Relaxed structures from a DFT study of octafluorocyclobutane adsorbed on a free sheet of graphene

They can include metastable forms and reference structures, such as a clean host or a free molecule. Learned potentials proposed many of the starting structures, and made any amorphous part.

A slab (C54F8), relaxed in r2SCAN+rVV10 with the first atom held:
62
Lattice="12.2736 0 0 -6.1368 10.6293 0 0 0 21" pbc="T T F"
C 0 0 5.001
C 2.455 0 5.01
C 4.909 0 5.029
C 7.364 0 5.029
C 9.819 0 5.008
C 0 1.418 5.007
C 2.455 1.417 5.009
C 4.91 1.417 5.029
C 7.364 1.417 5.03
C 9.819 1.417 5.011
C -1.228 2.126 5.015
C 1.228 2.126 5.011
C 3.682 2.126 5.024
C 6.137 2.126 5.034
C 8.592 2.126 5.026
C -1.227 3.543 5.031
C 1.228 3.543 5.028
C 3.682 3.543 5.034
C 6.137 3.543 5.039
C 8.592 3.543 5.036
C -2.455 4.252 5.039
C 0 4.252 5.037
C 2.455 4.252 5.036
C 4.909 4.252 5.04
C 7.364 4.252 5.042
C -2.455 5.669 5.044
C 0 5.669 5.045
C 2.455 5.669 5.042
C 4.91 5.669 5.042
C 7.364 5.669 5.043
C -3.682 6.378 5.043
C -1.227 6.378 5.045
C 1.227 6.378 5.044
C 3.682 6.378 5.04
C 6.137 6.378 5.04
C -3.682 7.795 5.035
C -1.227 7.795 5.041
C 1.227 7.795 5.04
C 3.682 7.795 5.033
C 6.137 7.795 5.031
C -4.909 8.504 5.025
C -2.455 8.504 5.034
C 0 8.504 5.039
C 2.455 8.504 5.032
C 4.909 8.504 5.022
C -4.909 9.921 5.01
C -2.455 9.921 5.024
C 0 9.921 5.034
C 2.455 9.921 5.023
C 4.909 9.921 5.006
F 1.669 0.755 7.942
F 10.554 0.756 7.951
F 0.324 2.468 8.203
F 5.764 9.674 8.204
C 11.617 0.29 8.605
C 0.61 1.222 8.602
C 11.548 0.414 10.171
C 0.688 1.097 10.166
F 1.655 0.255 10.554
F 10.583 1.255 10.565
F 0.781 2.244 10.836
F 5.323 9.895 10.839

A slab (C54F8), relaxed in r2SCAN+rVV10 with the first atom held:
62
Lattice="12.2736 0 0 -6.1368 10.6293 0 0 0 21" pbc="T T F"
C 0 0 5.001
C 2.455 0 4.993
C 4.909 0 4.995
C 7.364 0 5.006
C 9.819 0 5.009
C 0 1.417 5.002
C 2.455 1.417 4.988
C 4.909 1.417 4.985
C 7.364 1.417 5.001
C 9.819 1.417 5.008
C -1.228 2.126 5.006
C 1.227 2.126 4.996
C 3.682 2.126 4.979
C 6.136 2.126 4.989
C 8.591 2.126 5.004
C -1.227 3.543 5.005
C 1.227 3.543 4.999
C 3.682 3.543 4.981
C 6.137 3.543 4.984
C 8.591 3.543 4.996
C -2.455 4.252 5.001
C 0 4.252 5.005
C 2.455 4.252 4.995
C 4.909 4.252 4.984
C 7.364 4.252 4.984
C -2.455 5.669 4.999
C 0 5.669 5.007
C 2.455 5.669 5.003
C 4.91 5.669 4.99
C 7.364 5.669 4.981
C -3.682 6.377 4.991
C -1.227 6.378 5.005
C 1.228 6.377 5.009
C 3.682 6.378 5.001
C 6.137 6.378 4.987
C -3.682 7.795 4.995
C -1.227 7.795 5.004
C 1.228 7.795 5.01
C 3.682 7.795 5.006
C 6.137 7.795 4.995
C -4.909 8.503 4.996
C -2.455 8.503 4.999
C 0 8.503 5.007
C 2.455 8.503 5.01
C 4.909 8.503 5.003
C -4.909 9.921 4.997
C -2.455 9.921 4.995
C 0 9.921 5.003
C 2.455 9.921 5.01
C 4.909 9.921 5.006
F 4.387 2.618 7.922
F 6.621 5.179 7.926
F 7.016 3.033 8.139
F 3.991 4.765 8.129
C 4.733 3.736 8.558
C 6.272 4.062 8.562
C 4.762 3.626 10.126
C 6.234 4.175 10.129
F 4.689 2.357 10.546
F 6.302 5.445 10.547
F 7.124 3.427 10.78
F 3.869 4.377 10.77

A slab (C54F8), relaxed in r2SCAN+rVV10 with the first atom held:
62
Lattice="12.2736 0 0 -6.1368 10.6293 0 0 0 21" pbc="T T F"
C 0 0 5.001
C 2.455 0 4.99
C 4.909 0 4.987
C 7.364 0 4.991
C 9.819 0 4.997
C 0 1.417 4.983
C 2.454 1.417 4.985
C 4.909 1.417 4.989
C 7.364 1.417 4.991
C 9.819 1.417 4.988
C -1.227 2.125 4.979
C 1.227 2.126 4.977
C 3.682 2.126 4.986
C 6.137 2.126 4.989
C 8.592 2.126 4.987
C -1.227 3.543 4.97
C 1.227 3.542 4.973
C 3.682 3.543 4.986
C 6.137 3.543 4.988
C 8.592 3.543 4.979
C -2.455 4.252 4.968
C 0 4.251 4.968
C 2.454 4.251 4.98
C 4.909 4.251 4.989
C 7.364 4.251 4.984
C -2.455 5.669 4.964
C 0 5.669 4.967
C 2.454 5.668 4.984
C 4.909 5.669 4.991
C 7.364 5.669 4.984
C -3.682 6.377 4.976
C -1.228 6.377 4.964
C 1.227 6.377 4.978
C 3.682 6.377 4.991
C 6.137 6.377 4.991
C -3.682 7.794 4.983
C -1.227 7.794 4.975
C 1.227 7.794 4.984
C 3.682 7.794 4.995
C 6.137 7.794 4.996
C -4.91 8.503 4.994
C -2.455 8.503 4.981
C 0 8.503 4.982
C 2.454 8.503 4.993
C 4.909 8.503 5
C -4.909 9.92 4.997
C -2.455 9.92 4.987
C 0 9.92 4.987
C 2.455 9.92 4.995
C 4.909 9.92 5.002
F 0.281 2.333 7.904
F -1.552 5.46 7.897
F 9.963 2.915 8.042
F 1.039 4.879 8.038
C -0.073 2.939 9.041
C -1.198 4.858 9.038
C -1.595 3.336 9.088
C 0.324 4.462 9.086
F 0.345 2.228 10.09
F -1.616 5.573 10.083
F 10.078 2.985 10.229
F 0.926 4.816 10.225
